Orthorhombic CaSnBi2O8 from first principles

CaSnBi2O8 was derived from CaSnAs2O8 (C2/m; itself a constructed crystal) by replacing As by Bi.

How was it computed?
Structure relaxed by r2SCAN in the program VASP. Also run on that structure: the hybrid HSE06 (VASP). Relaxed separately: PBEsol (VASP).

Computing times, on virtual CPUs of a shared Intel Xeon server
Method | k-points | One run
r2SCAN (VASP) | 6×6×4 | 5.8 min on 2 CPUs
PBEsol (VASP) | 6×6×4 | 3.6 min on 1 CPU
SCAN (VASP) | 6×6×4 | 9.4 min on 1 CPU
rMGGAC (VASP) | 6×6×4 | 16 min on 6 CPUs
HSEsol (VASP) | 3×3×2 | 1.9 min on 16 CPUs
HSE06 (VASP) | 3×3×2 | 1.9 min on 16 CPUs
One run is the wall time to compute the 12-atom cell from scratch, at fixed geometry with those k-points, plus any analysis of its bands, orbitals and charges, which differs between methods.

An atom moved by 1.0 Å as the cell relaxed, so its bonds may not be those that it was built with. The cell's proportions changed by 40% as it relaxed. Spin-orbit coupling is left out of the properties listed below, though the crystal holds Bi.

What does the calculation predict?
Property | r2SCAN | HSE06 | PBEsol
Band gap (eV) | 0.00 | 0.93 | 0.00
Formation energy (eV/atom) | −1.562 | n/a | −1.486
Volume per atom (Å³) | 13.66 | n/a | 13.68
Bulk modulus (GPa) | 144 | n/a | 134
Shear modulus (GPa) | 66 | n/a | 60
Debye temperature from elasticity (K) | 422 | n/a | 403

It has no band gap in r2SCAN.

What is known of its stability?
At 0 K, PBEsol finds no imaginary vibration at the zone centre.

Where are the atoms?
data_CaSnBi2O8
_symmetry_space_group_name_H-M 'Cmmm'
_symmetry_Int_Tables_number 65
_cell_length_a 6.805
_cell_length_b 7.135
_cell_length_c 6.751
_cell_angle_alpha 90
_cell_angle_beta 90
_cell_angle_gamma 90
loop_
_atom_site_label
_atom_site_fract_x
_atom_site_fract_y
_atom_site_fract_z
O1 0 0.3013 0.5
O2 0 0.3181 0
O3 0.1975 0 0.2719
Ca1 0 0 0
Bi1 0 0.5 0.2516
Sn1 0 0 0.5

Ca has 6 O at 2.27 Å; Sn has 6 O at 2.04 to 2.15 Å; Bi has 6 O at 2.06 to 2.20 Å.